Relaxed crystal structures

W12O35S (P4mm), relaxed in HSE06:
{"group": "P4mm", "cell": {"a": 7.418, "c": 12.887}, "sites": [["W", "1a", 0, 0, 0.012], ["S", "1a", 0, 0, 0.1751], ["W", "1a", 0, 0, 0.3895], ["O", "1a", 0, 0, 0.5226], ["W", "1a", 0, 0, 0.7001], ["O", "1a", 0, 0, 0.8338], ["W", "1b", 0.5, 0.5, 0.0243], ["O", "1b", 0.5, 0.5, 0.1554], ["W", "1b", 0.5, 0.5, 0.3849], ["O", "1b", 0.5, 0.5, 0.5175], ["W", "1b", 0.5, 0.5, 0.702], ["O", "1b", 0.5, 0.5, 0.835], ["W", "2c", 0.5, 0, 0.9631], ["O", "2c", 0.5, 0, 0.8305], ["W", "2c", 0.5, 0, 0.3303], ["O", "2c", 0.5, 0, 0.1989], ["W", "2c", 0.5, 0, 0.6497], ["O", "2c", 0.5, 0, 0.5168], ["O", "4e", 0.252, 0, 0.9889], ["O", "4e", 0.2491, 0, 0.3605], ["O", "4e", 0.25, 0, 0.6756], ["O", "4f", 0.2467, 0.5, -0.0016], ["O", "4f", 0.2528, 0.5, 0.3537], ["O", "4f", 0.2502, 0.5, 0.6755]]}

OsW11O36 (P4mm), relaxed in HSE06:
{"group": "P4mm", "cell": {"a": 7.467, "c": 11.903}, "sites": [["Os", "1a", 0, 0, 0.0146], ["O", "1a", 0, 0, 0.1596], ["W", "1a", 0, 0, 0.3571], ["O", "1a", 0, 0, 0.5017], ["W", "1a", 0, 0, 0.6905], ["O", "1a", 0, 0, 0.8365], ["W", "1b", 0.5, 0.5, 0.0247], ["O", "1b", 0.5, 0.5, 0.1701], ["W", "1b", 0.5, 0.5, 0.3565], ["O", "1b", 0.5, 0.5, 0.5016], ["W", "1b", 0.5, 0.5, 0.6903], ["O", "1b", 0.5, 0.5, 0.835], ["W", "2c", 0.5, 0, 0.976], ["O", "2c", 0.5, 0, 0.8304], ["W", "2c", 0.5, 0, 0.3093], ["O", "2c", 0.5, 0, 0.1645], ["W", "2c", 0.5, 0, 0.6436], ["O", "2c", 0.5, 0, 0.4984], ["O", "4e", 0.2505, 0, -0.0025], ["O", "4e", 0.249, 0, 0.3315], ["O", "4e", 0.2493, 0, 0.6667], ["O", "4f", 0.2504, 0.5, 0.0007], ["O", "4f", 0.2495, 0.5, 0.3337], ["O", "4f", 0.2499, 0.5, 0.6664]]}

OsW7O24 (P1), relaxed in HSE06:
{"group": "P1", "cell": {"a": 7.445, "b": 7.591, "c": 7.775, "alpha": 90.03, "beta": 89.92, "gamma": 90.03}, "sites": [["Os", "1a", 0.2493, 0.0231, 0.2688], ["W", "1a", 0.2496, 0.5293, 0.2161], ["W", "1a", 0.7434, 0.9724, 0.7229], ["W", "1a", 0.7596, 0.4731, 0.7789], ["W", "1a", 0.244, 0.0231, 0.779], ["W", "1a", 0.2593, 0.5238, 0.7143], ["W", "1a", 0.7493, 0.9805, 0.2201], ["W", "1a", 0.7495, 0.4822, 0.2808], ["O", "1a", -0.006, 0.0156, 0.2455], ["O", "1a", 0.4982, 0.5117, 0.255], ["O", "1a", 1.0006, 0.9833, 0.7554], ["O", "1a", 0.5004, 0.4845, 0.7402], ["O", "1a", 1.0026, 0.4955, 0.243], ["O", "1a", 0.5043, 0.9987, 0.2591], ["O", "1a", 0.0026, 0.5123, 0.7552], ["O", "1a", 0.4965, 0.0122, 0.741], ["O", "1a", 0.2594, 0.2535, 0.2382], ["O", "1a", 0.2416, 0.7639, 0.2418], ["O", "1a", 0.7339, 0.7412, 0.7547], ["O", "1a", 0.7652, 0.242, 0.7463], ["O", "1a", 0.2346, 0.2549, 0.7519], ["O", "1a", 0.2649, 0.7568, 0.7354], ["O", "1a", 0.7583, 0.7441, 0.239], ["O", "1a", 0.7418, 0.2496, 0.2604], ["O", "1a", 0.2552, 0.0052, 1.0035], ["O", "1a", 0.245, 0.5035, 0.4906], ["O", "1a", 0.7417, 0.9994, 0.9941], ["O", "1a", 0.7571, 0.5012, 0.5046], ["O", "1a", 0.2575, 0.5144, 0.9923], ["O", "1a", 0.2406, 1.012, 0.4924], ["O", "1a", 0.745, 0.4837, 0.0024], ["O", "1a", 0.7553, -0.0172, 0.4992]]}

W7PoO24 (P1), relaxed in HSE06:
{"group": "P1", "cell": {"a": 7.569, "b": 7.559, "c": 7.629, "alpha": 89.66, "beta": 90.28, "gamma": 90.31}, "sites": [["Po", "1a", 0.2459, -0.002, 0.2501], ["W", "1a", 0.2712, 0.4978, 0.222], ["W", "1a", 0.7252, 0.9785, 0.7209], ["W", "1a", 0.7688, 0.4783, 0.773], ["W", "1a", 0.2219, 0.0187, 0.7501], ["W", "1a", 0.269, 0.5212, 0.7248], ["W", "1a", 0.7459, 0.9751, 0.2228], ["W", "1a", 0.7681, 0.473, 0.2734], ["O", "1a", 0.9872, 0.0433, 0.2131], ["O", "1a", 0.5027, 0.532, 0.2397], ["O", "1a", 0.9921, 0.9924, 0.7839], ["O", "1a", 0.5013, 0.4885, 0.7493], ["O", "1a", 1.0012, 0.4617, 0.2563], ["O", "1a", 0.5049, 0.9562, 0.2873], ["O", "1a", 0.0022, 0.5042, 0.7496], ["O", "1a", 0.4931, 0.0035, 0.7112], ["O", "1a", 0.2854, 0.2573, 0.291], ["O", "1a", 0.2062, 0.7384, 0.2089], ["O", "1a", 0.7377, 0.7435, 0.7492], ["O", "1a", 0.7562, 0.2428, 0.751], ["O", "1a", 0.2341, 0.2507, 0.716], ["O", "1a", 0.2577, 0.7496, 0.7775], ["O", "1a", 0.7833, 0.7444, 0.242], ["O", "1a", 0.7147, 0.2444, 0.2545], ["O", "1a", 0.2868, 0.0322, 0.9897], ["O", "1a", 0.2548, 0.5344, 0.4948], ["O", "1a", 0.7107, 0.9938, 0.9954], ["O", "1a", 0.7471, 0.4981, 0.503], ["O", "1a", 0.2504, 0.4629, 0.9949], ["O", "1a", 0.2054, 0.9598, 0.5081], ["O", "1a", 0.7542, 0.4925, 0.0037], ["O", "1a", 0.777, -0.0074, 0.496]]}

W11TeO36 (P4mm), relaxed in HSE06:
{"group": "P4mm", "cell": {"a": 7.485, "c": 11.76}, "sites": [["Te", "1a", 0, 0, 0.0144], ["O", "1a", 0, 0, 0.1688], ["W", "1a", 0, 0, 0.3491], ["O", "1a", 0, 0, 0.4985], ["W", "1a", 0, 0, 0.6867], ["O", "1a", 0, 0, 0.8382], ["W", "1b", 0.5, 0.5, 0.0224], ["O", "1b", 0.5, 0.5, 0.1694], ["W", "1b", 0.5, 0.5, 0.3556], ["O", "1b", 0.5, 0.5, 0.5031], ["W", "1b", 0.5, 0.5, 0.6886], ["O", "1b", 0.5, 0.5, 0.8356], ["W", "2c", 0.5, 0, 0.9783], ["O", "2c", 0.5, 0, 0.8307], ["W", "2c", 0.5, 0, 0.31], ["O", "2c", 0.5, 0, 0.1626], ["W", "2c", 0.5, 0, 0.645], ["O", "2c", 0.5, 0, 0.4984], ["O", "4e", 0.2502, 0, -0.0032], ["O", "4e", 0.2518, 0, 0.3332], ["O", "4e", 0.2486, 0, 0.6668], ["O", "4f", 0.2501, 0.5, 0], ["O", "4f", 0.2502, 0.5, 0.3332], ["O", "4f", 0.2497, 0.5, 0.667]]}

W9TeO30 (Pmma), relaxed in HSE06:
{"group": "Pmma", "cell": {"a": 7.488, "b": 7.488, "c": 19.549}, "sites": [["W", "2e", 0.25, 0, 0.0121], ["O", "2e", 0.25, 0, 0.103], ["Te", "2e", 0.25, 0, 0.2083], ["O", "2e", 0.25, 0, 0.3006], ["W", "2e", 0.25, 0, 0.4093], ["O", "2e", 0.25, 0, 0.4982], ["W", "2e", 0.25, 0, 0.6132], ["O", "2e", 0.25, 0, 0.7025], ["W", "2e", 0.25, 0, 0.8131], ["O", "2e", 0.25, 0, 0.9029], ["W", "2f", 0.25, 0.5, 0.9881], ["W", "2f", 0.25, 0.5, 0.1874], ["W", "2f", 0.25, 0.5, 0.3858], ["W", "2f", 0.25, 0.5, 0.586], ["W", "2f", 0.25, 0.5, 0.7869], ["O", "2f", 0.25, 0.5, 0.8998], ["O", "2f", 0.25, 0.5, 0.0982], ["O", "2f", 0.25, 0.5, 0.2966], ["O", "2f", 0.25, 0.5, 0.4977], ["O", "2f", 0.25, 0.5, 0.6988], ["O", "2a", 0, 0, 0], ["O", "4i", -0.0004, 0, 0.197], ["O", "4i", -0.0022, 0, 0.3999], ["O", "2b", 0, 0.5, 0], ["O", "4j", -0.0005, 0.5, 0.1993], ["O", "4j", -0.0004, 0.5, 0.3993], ["O", "4k", 0.25, 0.2485, 0.001], ["O", "4k", 0.25, 0.2501, 0.1974], ["O", "4k", 0.25, 0.2519, 0.3987], ["O", "4k", 0.25, 0.2501, 0.5997], ["O", "4k", 0.25, 0.2498, 0.8008]]}

PtW8O23 (P1), relaxed in HSE06:
{"group": "P1", "cell": {"a": 7.571, "b": 7.755, "c": 7.726, "alpha": 90.22, "beta": 90.12, "gamma": 90.22}, "sites": [["W", "1a", 0.2493, 0.0231, 0.243], ["W", "1a", 0.2152, 0.5053, 0.2228], ["W", "1a", 0.746, 0.9611, 0.7309], ["W", "1a", 0.7483, 0.4625, 0.7778], ["W", "1a", 0.2489, 0.0207, 0.7662], ["W", "1a", 0.2482, 0.5068, 0.7299], ["W", "1a", 0.7466, 0.9629, 0.2286], ["W", "1a", 0.7151, 0.4629, 0.2774], ["O", "1a", 0.9788, -0.0071, 0.2403], ["O", "1a", 0.4786, 0.4816, 0.2513], ["O", "1a", -0.0227, 0.9845, 0.7608], ["O", "1a", 0.4826, 0.4781, 0.7523], ["O", "1a", -0.0206, 0.4918, 0.2504], ["O", "1a", 0.4835, 1.0063, 0.2479], ["O", "1a", -0.0167, 0.4927, 0.7529], ["O", "1a", 0.483, 0.008, 0.7591], ["O", "1a", 0.226, 0.2458, 0.2807], ["O", "1a", 0.2362, 0.733, 0.2281], ["O", "1a", 0.7237, 0.7344, 0.7483], ["O", "1a", 0.7402, 0.2367, 0.7582], ["O", "1a", 0.2207, 0.2422, 0.7281], ["O", "1a", 0.241, 0.7331, 0.7709], ["O", "1a", 0.7291, 0.7362, 0.2526], ["O", "1a", 0.7336, 0.2377, 0.255], ["O", "1a", 0.2181, -0.0105, 0.0037], ["O", "1a", 0.2334, 0.5051, 0.5006], ["O", "1a", 0.7238, 0.9791, 1.0006], ["O", "1a", 0.7289, 0.4828, 0.5049], ["O", "1a", 0.2284, 0.4668, 0.9976], ["Pt", "1a", 0.2117, 0.8559, 0.5009], ["O", "1a", 0.733, 0.4857, 0.0049], ["O", "1a", 0.7316, 0.9841, 0.5019]]}

PdW8O23 (P1), relaxed in HSE06:
{"group": "P1", "cell": {"a": 7.674, "b": 7.67, "c": 7.626, "alpha": 90.05, "beta": 90.18, "gamma": 90.39}, "sites": [["W", "1a", 0.2493, 0.0231, 0.243], ["W", "1a", 0.2003, 0.517, 0.2287], ["W", "1a", 0.738, 0.9712, 0.7326], ["W", "1a", 0.7465, 0.4725, 0.7717], ["W", "1a", 0.2472, 0.0238, 0.7586], ["W", "1a", 0.2484, 0.5195, 0.7336], ["W", "1a", 0.7366, 0.9725, 0.2273], ["W", "1a", 0.6998, 0.4717, 0.27], ["O", "1a", 0.9669, -0.0044, 0.2237], ["O", "1a", 0.4706, 0.494, 0.2508], ["O", "1a", -0.0326, 0.9866, 0.77], ["O", "1a", 0.4771, 0.4884, 0.7496], ["O", "1a", -0.03, 0.4972, 0.2502], ["O", "1a", 0.4743, 0.9955, 0.2788], ["O", "1a", -0.0246, 0.5016, 0.7509], ["O", "1a", 0.4732, 0.0064, 0.722], ["O", "1a", 0.2269, 0.2494, 0.2716], ["O", "1a", 0.224, 0.7453, 0.2237], ["O", "1a", 0.7152, 0.7413, 0.7403], ["O", "1a", 0.7312, 0.2424, 0.7607], ["O", "1a", 0.2175, 0.2487, 0.7295], ["O", "1a", 0.2384, 0.746, 0.7708], ["O", "1a", 0.7222, 0.7431, 0.2543], ["O", "1a", 0.7167, 0.2422, 0.2442], ["O", "1a", 0.2249, 0.0023, 0.0007], ["O", "1a", 0.2251, 0.5192, 0.4989], ["O", "1a", 0.6943, 0.9863, 0.9961], ["O", "1a", 0.7217, 0.4859, 0.5023], ["O", "1a", 0.2199, 0.4751, 0.9974], ["Pd", "1a", 0.0871, 0.9226, 0.4973], ["O", "1a", 0.7259, 0.5003, 0.0031], ["O", "1a", 0.7403, 1.0013, 0.4982]]}

UW9O30 (Pmma), relaxed in HSE06:
{"group": "Pmma", "cell": {"a": 7.549, "b": 7.548, "c": 19.948}, "sites": [["W", "2e", 0.25, 0, 0.0105], ["O", "2e", 0.25, 0, 0.0987], ["U", "2e", 0.25, 0, 0.2136], ["O", "2e", 0.25, 0, 0.3084], ["W", "2e", 0.25, 0, 0.4146], ["O", "2e", 0.25, 0, 0.5017], ["W", "2e", 0.25, 0, 0.6123], ["O", "2e", 0.25, 0, 0.6992], ["W", "2e", 0.25, 0, 0.8141], ["O", "2e", 0.25, 0, 0.9017], ["W", "2f", 0.25, 0.5, 0.9881], ["W", "2f", 0.25, 0.5, 0.1856], ["W", "2f", 0.25, 0.5, 0.3877], ["W", "2f", 0.25, 0.5, 0.5865], ["W", "2f", 0.25, 0.5, 0.7889], ["O", "2f", 0.25, 0.5, 0.9019], ["O", "2f", 0.25, 0.5, 0.0983], ["O", "2f", 0.25, 0.5, 0.3011], ["O", "2f", 0.25, 0.5, 0.5003], ["O", "2f", 0.25, 0.5, 0.7029], ["O", "2a", 0, 0, 0], ["O", "4i", -0.0141, 0, 0.2075], ["O", "4i", -0.0011, 0, 0.4023], ["O", "2b", 0, 0.5, 0], ["O", "4j", -0.0009, 0.5, 0.1961], ["O", "4j", -0.0009, 0.5, 0.3995], ["O", "4k", 0.25, 0.2486, -0.0001], ["O", "4k", 0.25, 0.2645, 0.208], ["O", "4k", 0.25, 0.2514, 0.4028], ["O", "4k", 0.25, 0.2512, 0.601], ["O", "4k", 0.25, 0.2505, 0.8037]]}

UW9O30 (P2/c), relaxed in HSE06:
{"group": "P2/c", "cell": {"a": 7.499, "b": 19.918, "c": 7.499, "beta": 90}, "sites": [["W", "2e", 0, 0.0103, 0.25], ["O", "2e", 0, 0.0985, 0.25], ["U", "2e", 0, 0.2125, 0.25], ["O", "2e", 0, 0.3074, 0.25], ["W", "2e", 0, 0.4145, 0.25], ["O", "2e", 0, 0.5017, 0.25], ["W", "2e", 0, 0.6132, 0.25], ["O", "2e", 0, 0.7003, 0.25], ["W", "2e", 0, 0.8131, 0.25], ["O", "2e", 0, 0.901, 0.25], ["W", "2f", 0.5, 0.9873, 0.25], ["W", "2f", 0.5, 0.1862, 0.25], ["W", "2f", 0.5, 0.3866, 0.25], ["W", "2f", 0.5, 0.5863, 0.25], ["W", "2f", 0.5, 0.7886, 0.25], ["O", "2f", 0.5, 0.9009, 0.25], ["O", "2f", 0.5, 0.0988, 0.25], ["O", "2f", 0.5, 0.2998, 0.25], ["O", "2f", 0.5, 0.4999, 0.25], ["O", "2f", 0.5, 0.7024, 0.25], ["O", "2a", 0, 0, 0], ["O", "4g", -0.0535, 0.2054, -0.0137], ["O", "4g", 0.0046, 0.4019, -0.0012], ["O", "2d", 0.5, 0, 0], ["O", "4g", 0.5429, 0.1972, -0.0008], ["O", "4g", 0.4955, 0.3992, -0.0006], ["O", "4g", 0.2489, -0.0006, 0.25], ["O", "4g", 0.2638, 0.2054, 0.1968], ["O", "4g", 0.2515, 0.4022, 0.2546], ["O", "4g", 0.2509, 0.6011, 0.2455], ["O", "4g", 0.2504, 0.8025, 0.293]]}

W9TeO30 (P21/m), no spin, relaxed in HSE06:
{"group": "P2_1/m", "cell": {"a": 19.246, "b": 7.463, "c": 7.639, "beta": 90.05}, "sites": [["W", "2e", 0.0087, 0.25, 0.0278], ["O", "2e", 0.1024, 0.25, 0.006], ["Te", "2e", 0.2058, 0.25, 0.0065], ["O", "2e", 0.3005, 0.25, 0.0062], ["W", "2e", 0.4073, 0.25, 0.0293], ["O", "2e", 0.4986, 0.25, 0.012], ["W", "2e", 0.6103, 0.25, 0.0283], ["O", "2e", 0.7022, 0.25, 0.0108], ["W", "2e", 0.8101, 0.25, 0.026], ["O", "2e", 0.9029, 0.25, 0.01], ["W", "2e", 0.9895, 0.25, 0.5293], ["W", "2e", 0.1893, 0.25, 0.5067], ["W", "2e", 0.3883, 0.25, 0.5279], ["W", "2e", 0.588, 0.25, 0.5278], ["W", "2e", 0.7886, 0.25, 0.5264], ["O", "2e", 0.899, 0.25, 0.5077], ["O", "2e", 0.0979, 0.25, 0.5074], ["O", "2e", 0.2972, 0.25, 0.5087], ["O", "2e", 0.4975, 0.25, 0.5089], ["O", "2e", 0.6983, 0.25, 0.5083], ["O", "2a", 0, 0, 0], ["O", "4f", 0.1977, -0.0016, 0.003], ["O", "4f", 0.4, -0.0023, 0.0011], ["O", "2c", 0, 0, 0.5], ["O", "4f", 0.1992, -0.0013, 0.5029], ["O", "4f", 0.3996, -0.0003, 0.5004], ["O", "2e", 0.0021, 0.25, 0.2563], ["O", "2e", 0.1974, 0.25, 0.2562], ["O", "2e", 0.3997, 0.25, 0.2596], ["O", "2e", 0.6009, 0.25, 0.2579], ["O", "2e", 0.8018, 0.25, 0.2551], ["O", "2e", -0.0013, 0.25, 0.7589], ["O", "2e", 0.1978, 0.25, 0.7546], ["O", "2e", 0.3979, 0.25, 0.7568], ["O", "2e", 0.5979, 0.25, 0.7573], ["O", "2e", 0.7989, 0.25, 0.756]]}

W9TeO30 (P21/m), relaxed in HSE06:
{"group": "P2_1/m", "cell": {"a": 19.245, "b": 7.463, "c": 7.639, "beta": 90.05}, "sites": [["W", "2e", 0.0087, 0.25, 0.0278], ["O", "2e", 0.1024, 0.25, 0.0059], ["Te", "2e", 0.2058, 0.25, 0.0064], ["O", "2e", 0.3005, 0.25, 0.006], ["W", "2e", 0.4073, 0.25, 0.0293], ["O", "2e", 0.4986, 0.25, 0.0122], ["W", "2e", 0.6103, 0.25, 0.0282], ["O", "2e", 0.7022, 0.25, 0.0104], ["W", "2e", 0.8101, 0.25, 0.0261], ["O", "2e", 0.9029, 0.25, 0.0105], ["W", "2e", 0.9895, 0.25, 0.5293], ["W", "2e", 0.1892, 0.25, 0.5067], ["W", "2e", 0.3883, 0.25, 0.5279], ["W", "2e", 0.588, 0.25, 0.5277], ["W", "2e", 0.7886, 0.25, 0.5266], ["O", "2e", 0.899, 0.25, 0.5076], ["O", "2e", 0.0978, 0.25, 0.5071], ["O", "2e", 0.2971, 0.25, 0.509], ["O", "2e", 0.4975, 0.25, 0.5085], ["O", "2e", 0.6983, 0.25, 0.5087], ["O", "2a", 0, 0, 0], ["O", "4f", 0.1977, -0.0016, 0.0029], ["O", "4f", 0.4, -0.0023, 0.001], ["O", "2c", 0, 0, 0.5], ["O", "4f", 0.1992, -0.0013, 0.5028], ["O", "4f", 0.3996, -0.0003, 0.5004], ["O", "2e", 0.0022, 0.25, 0.2564], ["O", "2e", 0.1976, 0.25, 0.2561], ["O", "2e", 0.3996, 0.25, 0.2596], ["O", "2e", 0.6011, 0.25, 0.2578], ["O", "2e", 0.8017, 0.25, 0.2552], ["O", "2e", -0.0014, 0.25, 0.7588], ["O", "2e", 0.1977, 0.25, 0.7545], ["O", "2e", 0.398, 0.25, 0.7567], ["O", "2e", 0.5977, 0.25, 0.7572], ["O", "2e", 0.799, 0.25, 0.7561]]}

W9TeO30 (P21), relaxed in HSE06:
{"group": "P2_1", "cell": {"a": 19.172, "b": 7.601, "c": 7.464, "beta": 89.91}, "sites": [["Te", "2a", 0.0058, 0.0031, -0.0012], ["W", "2a", 0.2061, 0.0293, 0.012], ["W", "2a", 0.4086, 0.0279, -0.0111], ["W", "2a", 0.6108, 0.0283, -0.011], ["W", "2a", 0.8104, 0.0256, 0.0115], ["O", "2a", 0.1016, 0.019, -0.0014], ["O", "2a", 0.2983, 0.001, 1.0015], ["O", "2a", 0.5003, 0.0108, -0.0031], ["O", "2a", 0.7029, 0.0161, -0.0001], ["O", "2a", 0.904, -0.0097, 0.9997], ["W", "2a", 0.99, 0.9744, 0.5018], ["W", "2a", 0.1891, 0.9709, 0.5115], ["W", "2a", 0.3888, 0.9723, 0.4892], ["W", "2a", 0.5895, 0.9725, 0.4886], ["W", "2a", 0.7903, 0.9715, 0.512], ["O", "2a", 0.8983, 0.995, 0.4983], ["O", "2a", 0.0976, 0.9915, 0.5018], ["O", "2a", 0.2978, 0.9923, 0.4985], ["O", "2a", 0.4983, 0.992, 0.5003], ["O", "2a", 0.6989, 0.9915, 0.4984], ["O", "2a", -0.0072, 0.252, 0.0447], ["O", "2a", 0.2042, 0.2594, 0.9746], ["O", "2a", 0.3986, 0.2578, 0.0208], ["O", "2a", 0.6005, 0.257, 0.0213], ["O", "2a", 0.8064, 0.2531, 0.9732], ["O", "2a", 0.0022, 0.2455, 0.4681], ["O", "2a", 0.2004, 0.2434, 0.5263], ["O", "2a", 0.4012, 0.243, 0.4792], ["O", "2a", 0.6017, 0.2426, 0.4789], ["O", "2a", 0.8014, 0.242, 0.5255], ["O", "2a", 1.0004, 0.9651, 0.2498], ["O", "2a", 0.1998, 0.027, 0.2548], ["O", "2a", 0.399, 0.9778, 0.2472], ["O", "2a", 0.5991, 0.9775, 0.2462], ["O", "2a", 0.802, 0.0273, 0.2511], ["O", "2a", -0.001, 0.0366, 0.7477], ["O", "2a", 0.1992, 0.9723, 0.7517], ["O", "2a", 0.3988, 0.0226, 0.747], ["O", "2a", 0.6013, 0.0221, 0.7475], ["O", "2a", 0.7999, 0.9719, 0.7531]]}
